Relaxed structures from a DFT study of an adlayer of CO on Co/Si-terminated CoSi(100)

They can include metastable forms and reference structures, such as a clean host or a free molecule. Learned potentials proposed many of the starting structures, and made any amorphous part.

A slab (C7Co48O7Si48), relaxed in rev-vdW-DF2 with the first 48 atoms held:
110
Lattice="12.4992 0 0 -3.1248 9.3744 0 0 0 25" pbc="T T F"
Co 0 2.219 6
Co 6.25 2.219 6
Co 3.125 5.344 6
Co 9.374 5.344 6
Co 0 8.469 6
Co 6.25 8.469 6
Si 0.983 0 6.055
Si 7.232 0 6.055
Si 4.107 3.125 6.055
Si 10.357 3.125 6.055
Si 0.983 6.25 6.055
Si 7.232 6.25 6.055
Si 4.687 0.58 6.874
Si 10.937 0.58 6.874
Co 2.468 1.562 6.929
Co 8.718 1.562 6.929
Si 1.562 3.704 6.874
Si 7.812 3.704 6.874
Co -0.657 4.687 6.929
Co 5.593 4.687 6.929
Si -1.562 6.829 6.874
Si 4.687 6.829 6.874
Co 2.468 7.812 6.929
Co 8.718 7.812 6.929
Co 4.687 2.468 8.21
Co 10.937 2.468 8.21
Co 1.562 5.593 8.21
Co 7.812 5.593 8.21
Co -1.562 8.718 8.21
Co 4.687 8.718 8.21
Si 0.58 1.562 8.264
Si 6.829 1.562 8.264
Si 3.704 4.687 8.264
Si 9.954 4.687 8.264
Si 0.58 7.812 8.264
Si 6.829 7.812 8.264
Co 5.344 0 9.139
Co 11.594 0 9.139
Si 3.125 0.983 9.084
Si 9.374 0.983 9.084
Co 2.219 3.125 9.139
Co 8.469 3.125 9.139
Si 0 4.107 9.084
Si 6.25 4.107 9.084
Co -0.906 6.25 9.139
Co 5.344 6.25 9.139
Si 3.125 7.232 9.084
Si 9.374 7.232 9.084
Co 0.02 2.23 10.422
Co 6.262 2.22 10.417
Co 9.384 5.346 10.419
Co 0.015 8.457 10.429
Co 6.264 8.466 10.408
Si 0.991 0.007 10.48
Si 7.24 0.013 10.477
Si 4.108 3.129 10.493
Si 10.365 3.142 10.479
Co 3.1 5.332 10.468
Si 0.983 6.237 10.519
Si 7.239 6.258 10.481
Si 4.709 0.562 11.281
Si 10.944 0.566 11.279
Co 2.465 1.572 11.331
Co 8.711 1.574 11.336
Si 1.574 3.719 11.336
Si 7.828 3.693 11.285
Co 5.595 4.696 11.329
Si -1.548 6.809 11.301
Si 4.702 6.821 11.279
Co 8.709 7.824 11.331
Co -0.629 4.691 11.357
Co 2.458 7.793 11.374
Co 4.738 2.43 12.599
Co 10.957 2.429 12.575
Co 7.843 5.568 12.59
Co -1.537 8.697 12.595
Co 4.765 8.718 12.573
Si 0.583 1.483 12.836
Si 9.953 4.62 12.835
Si 6.856 1.5 12.876
Si 3.79 4.567 12.859
Si 6.859 7.746 12.865
Si 0.572 7.777 12.862
Co 1.679 5.58 12.961
Si 3.199 0.868 13.398
Si 9.45 0.888 13.43
Si -0.009 3.938 13.439
Si 6.33 4 13.422
Si 9.417 7.139 13.41
Si 3.303 7.235 13.436
Co 2.217 2.944 13.57
Co 8.487 2.995 13.563
Co -0.953 6.123 13.576
Co 5.373 6.12 13.555
Co 8.481 9.249 13.561
Co 2.234 9.264 13.554
C 1.773 5.731 14.707
C 5.466 0.023 15.302
C 11.737 0.035 15.306
C 2.286 2.797 15.325
C 8.617 3.154 15.309
C -1.091 6.243 15.331
C 5.465 6.244 15.303
O 1.857 5.794 15.863
O 5.541 0.128 16.448
O 11.836 0.165 16.448
O 2.325 2.684 16.473
O 8.715 3.281 16.451
O -1.238 6.337 16.472
O 5.53 6.344 16.451

A slab (C7Co48O7Si48), relaxed in rev-vdW-DF2 with the first 48 atoms held:
110
Lattice="12.4992 0 0 -3.1248 9.3744 0 0 0 25" pbc="T T F"
Co 0 2.219 6
Co 6.25 2.219 6
Co 3.125 5.344 6
Co 9.374 5.344 6
Co 0 8.469 6
Co 6.25 8.469 6
Si 0.983 0 6.055
Si 7.232 0 6.055
Si 4.107 3.125 6.055
Si 10.357 3.125 6.055
Si 0.983 6.25 6.055
Si 7.232 6.25 6.055
Si 4.687 0.58 6.874
Si 10.937 0.58 6.874
Co 2.468 1.562 6.929
Co 8.718 1.562 6.929
Si 1.562 3.704 6.874
Si 7.812 3.704 6.874
Co -0.657 4.687 6.929
Co 5.593 4.687 6.929
Si -1.562 6.829 6.874
Si 4.687 6.829 6.874
Co 2.468 7.812 6.929
Co 8.718 7.812 6.929
Co 4.687 2.468 8.21
Co 10.937 2.468 8.21
Co 1.562 5.593 8.21
Co 7.812 5.593 8.21
Co -1.562 8.718 8.21
Co 4.687 8.718 8.21
Si 0.58 1.562 8.264
Si 6.829 1.562 8.264
Si 3.704 4.687 8.264
Si 9.954 4.687 8.264
Si 0.58 7.812 8.264
Si 6.829 7.812 8.264
Co 5.344 0 9.139
Co 11.594 0 9.139
Si 3.125 0.983 9.084
Si 9.374 0.983 9.084
Co 2.219 3.125 9.139
Co 8.469 3.125 9.139
Si 0 4.107 9.084
Si 6.25 4.107 9.084
Co -0.906 6.25 9.139
Co 5.344 6.25 9.139
Si 3.125 7.232 9.084
Si 9.374 7.232 9.084
Co 0.013 2.219 10.418
Co 6.261 2.222 10.419
Co 3.141 5.345 10.421
Co 9.387 5.353 10.421
Co 0.007 8.47 10.421
Co 6.266 8.469 10.425
Si 7.237 0.005 10.489
Si 4.113 3.131 10.49
Si 10.361 3.134 10.485
Si 0.988 6.256 10.487
Si 7.238 6.26 10.5
Si -2.144 9.371 10.504
Si 4.698 0.568 11.29
Si 10.948 0.569 11.289
Co 2.462 1.564 11.346
Co 8.706 1.571 11.338
Si 1.579 3.69 11.288
Si 7.826 3.692 11.293
Co -0.659 4.691 11.34
Si -1.543 6.816 11.292
Si 4.704 6.816 11.295
Co 2.458 7.821 11.339
Co 5.587 4.694 11.351
Co 8.711 7.808 11.394
Co 4.725 2.433 12.601
Co 10.975 2.449 12.586
Co 7.845 5.545 12.606
Co 1.605 5.559 12.595
Co -1.529 8.672 12.622
Co 4.722 8.686 12.6
Si 0.597 1.499 12.857
Si 6.844 1.49 12.873
Si 3.718 4.608 12.867
Si 9.97 4.626 12.866
Si 0.597 7.743 12.869
Si 6.838 7.744 12.889
Si 3.191 0.872 13.433
Si 9.438 0.883 13.415
Si 0.076 3.991 13.421
Si 6.321 3.994 13.434
Si 3.185 7.13 13.419
Si 9.466 7.13 13.523
Co 2.234 2.987 13.567
Co 8.483 2.982 13.573
Co -0.855 6.102 13.559
Co 5.341 6.102 13.579
Co 2.232 9.241 13.566
Co 8.464 9.304 13.551
C 8.799 6.628 15.21
C 5.483 0.032 15.31
C 11.761 0.234 15.271
C 8.62 3.069 15.321
C 2.362 3.151 15.311
C 5.32 6.196 15.331
C -0.656 6.262 15.29
O 8.423 6.351 16.26
O 11.891 0.475 16.394
O -0.51 6.393 16.429
O 5.58 0.166 16.452
O 8.722 3.132 16.47
O 2.459 3.282 16.454
O 5.285 6.271 16.483

A slab (C7Co48O7Si48), relaxed in rev-vdW-DF2 with the first 48 atoms held:
110
Lattice="12.4992 0 0 -3.1248 9.3744 0 0 0 25" pbc="T T F"
Co 0 2.219 6
Co 6.25 2.219 6
Co 3.125 5.344 6
Co 9.374 5.344 6
Co 0 8.469 6
Co 6.25 8.469 6
Si 0.983 0 6.055
Si 7.232 0 6.055
Si 4.107 3.125 6.055
Si 10.357 3.125 6.055
Si 0.983 6.25 6.055
Si 7.232 6.25 6.055
Si 4.687 0.58 6.874
Si 10.937 0.58 6.874
Co 2.468 1.562 6.929
Co 8.718 1.562 6.929
Si 1.562 3.704 6.874
Si 7.812 3.704 6.874
Co -0.657 4.687 6.929
Co 5.593 4.687 6.929
Si -1.562 6.829 6.874
Si 4.687 6.829 6.874
Co 2.468 7.812 6.929
Co 8.718 7.812 6.929
Co 4.687 2.468 8.21
Co 10.937 2.468 8.21
Co 1.562 5.593 8.21
Co 7.812 5.593 8.21
Co -1.562 8.718 8.21
Co 4.687 8.718 8.21
Si 0.58 1.562 8.264
Si 6.829 1.562 8.264
Si 3.704 4.687 8.264
Si 9.954 4.687 8.264
Si 0.58 7.812 8.264
Si 6.829 7.812 8.264
Co 5.344 0 9.139
Co 11.594 0 9.139
Si 3.125 0.983 9.084
Si 9.374 0.983 9.084
Co 2.219 3.125 9.139
Co 8.469 3.125 9.139
Si 0 4.107 9.084
Si 6.25 4.107 9.084
Co -0.906 6.25 9.139
Co 5.344 6.25 9.139
Si 3.125 7.232 9.084
Si 9.374 7.232 9.084
Co 0.021 2.23 10.422
Co 6.263 2.22 10.416
Co 9.385 5.347 10.419
Co 0.015 8.458 10.429
Co 6.265 8.466 10.408
Si 0.991 0.008 10.48
Si 7.24 0.013 10.477
Si 4.108 3.13 10.493
Si 10.366 3.142 10.479
Co 3.101 5.333 10.468
Si 0.983 6.238 10.519
Si 7.239 6.259 10.48
Si 4.71 0.563 11.281
Si 10.944 0.567 11.279
Co 2.465 1.572 11.331
Co 8.712 1.575 11.337
Si 1.575 3.72 11.336
Si 7.829 3.695 11.284
Co 5.596 4.697 11.329
Si -1.547 6.809 11.301
Si 4.703 6.822 11.279
Co 8.709 7.825 11.331
Co -0.628 4.692 11.358
Co 2.459 7.794 11.374
Co 4.739 2.431 12.598
Co 10.958 2.43 12.575
Co 7.844 5.569 12.589
Co -1.536 8.698 12.594
Co 4.766 8.719 12.573
Si 0.585 1.485 12.836
Si 9.954 4.622 12.833
Si 6.858 1.502 12.875
Si 3.791 4.569 12.859
Si 6.861 7.748 12.865
Si 0.573 7.779 12.862
Co 1.68 5.582 12.96
Si 3.2 0.869 13.398
Si 9.451 0.89 13.431
Si -0.006 3.939 13.441
Si 6.331 4.002 13.423
Si 9.417 7.141 13.411
Si 3.304 7.237 13.437
Co 2.222 2.947 13.569
Co 8.489 2.998 13.562
Co -0.952 6.124 13.577
Co 5.376 6.122 13.555
Co 2.236 9.267 13.554
Co 8.484 9.253 13.561
C 1.771 5.736 14.707
C 5.476 0.037 15.3
C 11.753 0.055 15.303
C 2.321 2.813 15.324
C 8.629 3.169 15.306
C -1.092 6.244 15.331
C 5.477 6.254 15.302
O 1.853 5.802 15.862
O 5.559 0.154 16.445
O 11.866 0.202 16.442
O 8.737 3.307 16.447
O 5.552 6.362 16.449
O 2.389 2.713 16.472
O -1.241 6.339 16.472

A slab (C10Co48O10Si48), relaxed in rev-vdW-DF2 with the first 48 atoms held:
116
Lattice="12.4992 0 0 -3.1248 9.3744 0 0 0 25" pbc="T T F"
Co 0 2.219 6
Co 6.25 2.219 6
Co 3.125 5.344 6
Co 9.374 5.344 6
Co 0 8.469 6
Co 6.25 8.469 6
Si 0.983 0 6.055
Si 7.232 0 6.055
Si 4.107 3.125 6.055
Si 10.357 3.125 6.055
Si 0.983 6.25 6.055
Si 7.232 6.25 6.055
Si 4.687 0.58 6.874
Si 10.937 0.58 6.874
Co 2.468 1.562 6.929
Co 8.718 1.562 6.929
Si 1.562 3.704 6.874
Si 7.812 3.704 6.874
Co -0.657 4.687 6.929
Co 5.593 4.687 6.929
Si -1.562 6.829 6.874
Si 4.687 6.829 6.874
Co 2.468 7.812 6.929
Co 8.718 7.812 6.929
Co 4.687 2.468 8.21
Co 10.937 2.468 8.21
Co 1.562 5.593 8.21
Co 7.812 5.593 8.21
Co -1.562 8.718 8.21
Co 4.687 8.718 8.21
Si 0.58 1.562 8.264
Si 6.829 1.562 8.264
Si 3.704 4.687 8.264
Si 9.954 4.687 8.264
Si 0.58 7.812 8.264
Si 6.829 7.812 8.264
Co 5.344 0 9.139
Co 11.594 0 9.139
Si 3.125 0.983 9.084
Si 9.374 0.983 9.084
Co 2.219 3.125 9.139
Co 8.469 3.125 9.139
Si 0 4.107 9.084
Si 6.25 4.107 9.084
Co -0.906 6.25 9.139
Co 5.344 6.25 9.139
Si 3.125 7.232 9.084
Si 9.374 7.232 9.084
Co 6.255 2.211 10.411
Co 9.365 5.334 10.442
Co 3.147 5.352 10.402
Si 0.99 6.284 10.448
Co -0.016 8.473 10.43
Co -0.023 2.2 10.458
Si 4.116 3.135 10.46
Si 10.357 3.116 10.505
Si 7.237 6.246 10.507
Co 6.23 8.457 10.462
Si -2.144 9.369 10.519
Si 4.108 9.373 10.486
Si 1.578 3.7 11.248
Si 4.688 0.563 11.296
Si 10.946 0.601 11.294
Co 8.723 1.553 11.325
Si 7.814 3.696 11.293
Co -0.656 4.676 11.332
Co 5.598 4.701 11.307
Si -1.556 6.824 11.295
Si 4.695 6.838 11.31
Co 2.508 7.833 11.323
Co 2.484 1.558 11.383
Co 8.74 7.789 11.382
Co 1.619 5.608 12.514
Co 4.723 2.481 12.566
Co 7.841 5.523 12.746
Co -1.502 8.679 12.733
Si 0.652 1.518 12.796
Si 6.811 1.534 12.78
Si 3.723 4.646 12.775
Si 9.983 4.667 12.789
Si 6.868 7.713 12.76
Si 0.629 7.765 12.792
Co 11.089 2.552 12.941
Co 4.751 8.693 12.896
Si 9.468 0.947 13.362
Si 6.267 3.988 13.396
Si 0.195 4.148 13.415
Si 3.107 7.082 13.426
Co 8.418 2.982 13.533
Co 2.234 3.1 13.507
Co -0.862 6.135 13.51
Si 9.513 7.221 13.544
Co 2.218 9.265 13.54
Co 8.415 9.3 13.497
Si 3.282 1.049 13.556
Co 5.3 6.094 13.553
C 8.394 6.109 14.604
C 4.899 8.838 14.644
C -0.97 9.292 14.583
C 11.173 2.728 14.688
C 5.217 0.006 15.294
C 8.252 2.87 15.288
C 2.303 3.224 15.26
C 5.208 5.892 15.309
C -0.799 6.085 15.265
C 8.337 9.152 15.257
O 8.166 5.79 15.718
O -1.217 8.982 15.698
O 11.236 2.785 15.844
O 4.999 8.887 15.799
O 5.087 0.093 16.437
O 8.072 2.755 16.42
O 2.348 3.317 16.409
O 5.092 5.74 16.445
O -0.766 6.025 16.416
O 8.234 9.044 16.4

A slab (C10Co48O10Si48), relaxed in rev-vdW-DF2 with the first 48 atoms held:
116
Lattice="12.4992 0 0 -3.1248 9.3744 0 0 0 25" pbc="T T F"
Co 0 2.219 6
Co 6.25 2.219 6
Co 3.125 5.344 6
Co 9.374 5.344 6
Co 0 8.469 6
Co 6.25 8.469 6
Si 0.983 0 6.055
Si 7.232 0 6.055
Si 4.107 3.125 6.055
Si 10.357 3.125 6.055
Si 0.983 6.25 6.055
Si 7.232 6.25 6.055
Si 4.687 0.58 6.874
Si 10.937 0.58 6.874
Co 2.468 1.562 6.929
Co 8.718 1.562 6.929
Si 1.562 3.704 6.874
Si 7.812 3.704 6.874
Co -0.657 4.687 6.929
Co 5.593 4.687 6.929
Si -1.562 6.829 6.874
Si 4.687 6.829 6.874
Co 2.468 7.812 6.929
Co 8.718 7.812 6.929
Co 4.687 2.468 8.21
Co 10.937 2.468 8.21
Co 1.562 5.593 8.21
Co 7.812 5.593 8.21
Co -1.562 8.718 8.21
Co 4.687 8.718 8.21
Si 0.58 1.562 8.264
Si 6.829 1.562 8.264
Si 3.704 4.687 8.264
Si 9.954 4.687 8.264
Si 0.58 7.812 8.264
Si 6.829 7.812 8.264
Co 5.344 0 9.139
Co 11.594 0 9.139
Si 3.125 0.983 9.084
Si 9.374 0.983 9.084
Co 2.219 3.125 9.139
Co 8.469 3.125 9.139
Si 0 4.107 9.084
Si 6.25 4.107 9.084
Co -0.906 6.25 9.139
Co 5.344 6.25 9.139
Si 3.125 7.232 9.084
Si 9.374 7.232 9.084
Co 0.015 2.216 10.409
Co 6.266 2.216 10.428
Co 3.139 5.359 10.416
Co 0.019 8.473 10.415
Si 0.996 0.02 10.466
Si 4.11 3.134 10.469
Si 10.361 3.134 10.472
Co 9.349 5.329 10.468
Si 7.231 6.228 10.511
Si 0.995 6.282 10.47
Co 6.225 8.44 10.478
Si 4.106 9.354 10.509
Si 4.696 0.563 11.287
Si 10.957 0.569 11.264
Si 1.568 3.697 11.268
Si 7.824 3.722 11.32
Co -0.662 4.711 11.315
Co 5.619 4.683 11.33
Si -1.544 6.826 11.271
Si 4.706 6.827 11.327
Co 8.719 7.803 11.349
Co 8.706 1.542 11.353
Co 2.453 1.575 11.356
Co 2.506 7.818 11.387
Co 4.676 2.447 12.571
Co 11.005 2.462 12.567
Co 1.561 5.569 12.554
Co -1.51 8.712 12.562
Si 6.813 1.526 12.797
Si 3.682 4.625 12.772
Si 10.035 4.581 12.831
Si 6.884 7.73 12.802
Si 0.592 7.785 12.83
Si 0.602 1.521 12.851
Co 7.935 5.588 12.989
Co 4.764 8.678 12.998
Si 9.532 0.968 13.401
Si 6.248 3.925 13.4
Si 0.069 4.017 13.411
Si 9.546 7.237 13.426
Si 3.169 0.918 13.506
Co 8.461 2.973 13.546
Co 2.205 3.06 13.545
Si 3.115 7.044 13.49
Co 8.476 9.269 13.542
Co -0.891 6.119 13.561
Co 5.297 6.055 13.56
Co 2.188 9.35 13.554
C 8.057 5.748 14.729
C 4.938 8.807 14.73
C 2.475 0.317 15.161
C 2.424 6.878 15.227
C 5.375 0.413 15.256
C 8.525 2.826 15.302
C 2.362 3.296 15.277
C 5.205 5.824 15.306
C -0.936 6.108 15.313
C 8.432 9.321 15.294
O 8.149 5.82 15.883
O 5.05 8.842 15.885
O -1.032 9.349 16.189
O 2.005 6.756 16.29
O 5.384 0.777 16.356
O 2.471 3.479 16.414
O 5.083 5.652 16.442
O 8.371 9.363 16.447
O 8.563 2.727 16.451
O -0.995 6.087 16.466

A slab (C10Co48O10Si48), relaxed in rev-vdW-DF2 with the first 48 atoms held:
116
Lattice="12.4992 0 0 -3.1248 9.3744 0 0 0 25" pbc="T T F"
Co 0 2.219 6
Co 6.25 2.219 6
Co 3.125 5.344 6
Co 9.374 5.344 6
Co 0 8.469 6
Co 6.25 8.469 6
Si 0.983 0 6.055
Si 7.232 0 6.055
Si 4.107 3.125 6.055
Si 10.357 3.125 6.055
Si 0.983 6.25 6.055
Si 7.232 6.25 6.055
Si 4.687 0.58 6.874
Si 10.937 0.58 6.874
Co 2.468 1.562 6.929
Co 8.718 1.562 6.929
Si 1.562 3.704 6.874
Si 7.812 3.704 6.874
Co -0.657 4.687 6.929
Co 5.593 4.687 6.929
Si -1.562 6.829 6.874
Si 4.687 6.829 6.874
Co 2.468 7.812 6.929
Co 8.718 7.812 6.929
Co 4.687 2.468 8.21
Co 10.937 2.468 8.21
Co 1.562 5.593 8.21
Co 7.812 5.593 8.21
Co -1.562 8.718 8.21
Co 4.687 8.718 8.21
Si 0.58 1.562 8.264
Si 6.829 1.562 8.264
Si 3.704 4.687 8.264
Si 9.954 4.687 8.264
Si 0.58 7.812 8.264
Si 6.829 7.812 8.264
Co 5.344 0 9.139
Co 11.594 0 9.139
Si 3.125 0.983 9.084
Si 9.374 0.983 9.084
Co 2.219 3.125 9.139
Co 8.469 3.125 9.139
Si 0 4.107 9.084
Si 6.25 4.107 9.084
Co -0.906 6.25 9.139
Co 5.344 6.25 9.139
Si 3.125 7.232 9.084
Si 9.374 7.232 9.084
Co 0.029 2.22 10.412
Co 6.273 2.215 10.422
Co 3.101 5.335 10.449
Co -0.012 8.462 10.429
Si 0.994 0.012 10.494
Si 4.116 3.132 10.465
Si 10.365 3.143 10.451
Co 9.343 5.33 10.456
Si 0.978 6.248 10.488
Si 7.228 6.236 10.499
Co 6.22 8.444 10.468
Si 4.113 9.363 10.504
Si 4.696 0.56 11.28
Si 10.951 0.568 11.257
Si 1.572 3.725 11.299
Si 7.825 3.724 11.315
Co -0.625 4.71 11.319
Co 5.631 4.701 11.322
Si -1.56 6.828 11.284
Si 4.698 6.856 11.312
Co 2.485 7.798 11.313
Co 8.719 7.803 11.328
Co 8.709 1.548 11.358
Co 2.476 1.56 11.386
Co 10.99 2.472 12.527
Co 4.726 2.459 12.562
Si 3.738 4.594 12.745
Co -1.497 8.685 12.705
Si 0.596 1.537 12.79
Si 6.841 1.538 12.823
Si 9.991 4.601 12.767
Si 0.607 7.796 12.752
Si 6.893 7.768 12.776
Co 1.606 5.611 12.889
Co 7.877 5.615 12.986
Co 4.879 8.8 13.053
Si 9.571 1.03 13.436
Si 6.255 3.937 13.411
Si -0.009 3.955 13.412
Si 3.231 7.204 13.359
Si 9.49 7.223 13.412
Si 3.273 1.037 13.53
Co 8.474 3.019 13.542
Co 2.188 3.071 13.528
Co -0.962 6.096 13.55
Co 5.269 6.086 13.545
Co 2.225 9.273 13.507
Co 8.487 9.293 13.525
C 1.684 5.824 14.633
C -0.947 9.262 14.571
C 7.947 5.793 14.726
C 5.004 8.896 14.794
C 8.564 2.9 15.3
C 2.294 2.965 15.29
C 5.056 5.857 15.284
C -1.157 5.992 15.3
C 2.106 9.323 15.263
C 8.429 9.355 15.282
O -1.163 8.925 15.683
O 1.756 5.915 15.788
O 8.006 5.879 15.881
O 5.078 8.92 15.95
O 11.483 0.039 16.431
O 2.355 2.875 16.438
O 4.849 5.69 16.406
O -1.342 5.88 16.432
O 1.979 9.359 16.409
O 8.612 2.819 16.45

A slab (C10Co48O10Si48), relaxed in rev-vdW-DF2 with the first 48 atoms held:
116
Lattice="12.4992 0 0 -3.1248 9.3744 0 0 0 25" pbc="T T F"
Co 0 2.219 6
Co 6.25 2.219 6
Co 3.125 5.344 6
Co 9.374 5.344 6
Co 0 8.469 6
Co 6.25 8.469 6
Si 0.983 0 6.055
Si 7.232 0 6.055
Si 4.107 3.125 6.055
Si 10.357 3.125 6.055
Si 0.983 6.25 6.055
Si 7.232 6.25 6.055
Si 4.687 0.58 6.874
Si 10.937 0.58 6.874
Co 2.468 1.562 6.929
Co 8.718 1.562 6.929
Si 1.562 3.704 6.874
Si 7.812 3.704 6.874
Co -0.657 4.687 6.929
Co 5.593 4.687 6.929
Si -1.562 6.829 6.874
Si 4.687 6.829 6.874
Co 2.468 7.812 6.929
Co 8.718 7.812 6.929
Co 4.687 2.468 8.21
Co 10.937 2.468 8.21
Co 1.562 5.593 8.21
Co 7.812 5.593 8.21
Co -1.562 8.718 8.21
Co 4.687 8.718 8.21
Si 0.58 1.562 8.264
Si 6.829 1.562 8.264
Si 3.704 4.687 8.264
Si 9.954 4.687 8.264
Si 0.58 7.812 8.264
Si 6.829 7.812 8.264
Co 5.344 0 9.139
Co 11.594 0 9.139
Si 3.125 0.983 9.084
Si 9.374 0.983 9.084
Co 2.219 3.125 9.139
Co 8.469 3.125 9.139
Si 0 4.107 9.084
Si 6.25 4.107 9.084
Co -0.906 6.25 9.139
Co 5.344 6.25 9.139
Si 3.125 7.232 9.084
Si 9.374 7.232 9.084
Co 0.018 2.209 10.412
Co 6.258 2.211 10.418
Co 9.39 5.35 10.414
Co 3.15 5.36 10.419
Co -0.015 8.47 10.448
Si 4.114 3.133 10.47
Si 10.366 3.142 10.453
Si 0.993 6.277 10.475
Si 7.238 6.261 10.485
Co 6.223 8.459 10.465
Si -2.143 9.364 10.53
Si 4.1 9.363 10.511
Si 4.679 0.564 11.307
Si 10.944 0.571 11.272
Si 1.577 3.692 11.263
Si 7.829 3.693 11.269
Co -0.661 4.7 11.311
Co 5.597 4.7 11.324
Si -1.554 6.818 11.296
Si 4.715 6.841 11.315
Co 2.457 1.55 11.401
Co 8.691 1.552 11.351
Co 2.512 7.817 11.379
Co 8.72 7.811 11.358
Co 10.982 2.488 12.539
Co 4.724 2.485 12.572
Co 7.849 5.548 12.59
Co 1.585 5.559 12.553
Si 0.579 1.538 12.817
Si 6.824 1.548 12.826
Si 3.71 4.636 12.81
Si 9.964 4.63 12.834
Si 0.614 7.731 12.824
Si 6.895 7.706 12.837
Co -1.559 8.598 12.773
Co 4.746 8.671 12.966
Si 9.506 1 13.404
Si 0.067 4.001 13.39
Si 6.324 3.991 13.4
Co 8.475 3.02 13.55
Co 2.199 3.082 13.537
Si 3.132 7.043 13.496
Si 9.42 7.085 13.519
Co 2.189 9.322 13.536
Co 8.429 9.325 13.529
Si 3.232 1.044 13.553
Co -0.877 6.059 13.552
Co 5.361 6.07 13.563
C -0.994 9.203 14.56
C 4.901 8.857 14.699
C 11.54 0.243 15.264
C 5.224 0.25 15.268
C 8.585 3.117 15.299
C 2.316 3.205 15.285
C 5.436 5.9 15.309
C -0.803 5.955 15.3
C 2.535 6.745 15.254
C 8.849 6.747 15.289
O -1.179 8.882 15.687
O 4.999 8.915 15.855
O 8.47 6.526 16.347
O 2.175 6.558 16.327
O 5.126 0.501 16.393
O 11.501 0.495 16.39
O 8.666 3.193 16.448
O 2.404 3.295 16.433
O -0.763 5.841 16.449
O 5.467 5.77 16.457

A slab (C12Co48O12Si48), relaxed in rev-vdW-DF2 with the first 48 atoms held:
120
Lattice="12.4992 0 0 -3.1248 9.3744 0 0 0 25" pbc="T T F"
Co 0 2.219 6
Co 6.25 2.219 6
Co 3.125 5.344 6
Co 9.374 5.344 6
Co 0 8.469 6
Co 6.25 8.469 6
Si 0.983 0 6.055
Si 7.232 0 6.055
Si 4.107 3.125 6.055
Si 10.357 3.125 6.055
Si 0.983 6.25 6.055
Si 7.232 6.25 6.055
Si 4.687 0.58 6.874
Si 10.937 0.58 6.874
Co 2.468 1.562 6.929
Co 8.718 1.562 6.929
Si 1.562 3.704 6.874
Si 7.812 3.704 6.874
Co -0.657 4.687 6.929
Co 5.593 4.687 6.929
Si -1.562 6.829 6.874
Si 4.687 6.829 6.874
Co 2.468 7.812 6.929
Co 8.718 7.812 6.929
Co 4.687 2.468 8.21
Co 10.937 2.468 8.21
Co 1.562 5.593 8.21
Co 7.812 5.593 8.21
Co -1.562 8.718 8.21
Co 4.687 8.718 8.21
Si 0.58 1.562 8.264
Si 6.829 1.562 8.264
Si 3.704 4.687 8.264
Si 9.954 4.687 8.264
Si 0.58 7.812 8.264
Si 6.829 7.812 8.264
Co 5.344 0 9.139
Co 11.594 0 9.139
Si 3.125 0.983 9.084
Si 9.374 0.983 9.084
Co 2.219 3.125 9.139
Co 8.469 3.125 9.139
Si 0 4.107 9.084
Si 6.25 4.107 9.084
Co -0.906 6.25 9.139
Co 5.344 6.25 9.139
Si 3.125 7.232 9.084
Si 9.374 7.232 9.084
Co -0.011 2.219 10.426
Co 6.238 2.219 10.426
Co 3.113 5.344 10.427
Co 9.363 5.344 10.426
Co -0.011 8.469 10.426
Co 6.238 8.469 10.427
Si 0.982 0.003 10.496
Si 7.232 0.003 10.496
Si 4.107 3.127 10.496
Si 10.357 3.128 10.497
Si 0.982 6.252 10.496
Si 7.232 6.252 10.497
Si 4.688 0.578 11.28
Si 10.937 0.577 11.28
Si 1.563 3.702 11.28
Si 7.812 3.702 11.28
Si -1.562 6.827 11.28
Si 4.688 6.827 11.28
Co 2.489 1.548 11.351
Co 8.738 1.548 11.351
Co -0.636 4.673 11.351
Co 5.614 4.673 11.351
Co 2.489 7.797 11.351
Co 8.738 7.797 11.351
Si 0.621 1.528 12.748
Si 6.87 1.528 12.748
Co 4.75 2.444 12.702
Co 11 2.444 12.701
Si 3.746 4.653 12.748
Si 9.995 4.653 12.748
Co 1.625 5.569 12.702
Co 7.875 5.569 12.702
Si 0.621 7.778 12.748
Si 6.87 7.777 12.748
Co -1.499 8.694 12.702
Co 4.75 8.694 12.702
Si 3.252 0.992 13.51
Si 9.501 0.992 13.51
Co 2.215 3.045 13.473
Co 8.464 3.044 13.473
Si 0.127 4.117 13.51
Si 6.377 4.117 13.51
Co -0.91 6.17 13.473
Co 5.339 6.169 13.473
Si 3.252 7.242 13.51
Si 9.501 7.242 13.51
Co 2.215 9.294 13.473
Co 8.464 9.294 13.473
C -0.988 3.003 14.571
C 5.261 3.004 14.572
C 2.136 6.128 14.572
C 8.387 6.128 14.572
C -0.989 9.254 14.572
C 5.26 9.253 14.572
C 2.12 2.95 15.231
C 8.37 2.951 15.231
C -1.005 6.075 15.231
C 5.245 6.075 15.231
C 2.12 9.2 15.231
C 8.369 9.199 15.231
O 5.033 2.696 15.688
O 11.283 2.695 15.687
O 1.908 5.821 15.688
O 8.158 5.821 15.688
O -1.217 8.946 15.688
O 5.033 8.946 15.688
O 2.017 2.845 16.372
O 8.267 2.845 16.372
O -1.108 5.969 16.372
O 5.142 5.969 16.372
O 2.016 9.094 16.372
O 8.266 9.094 16.372
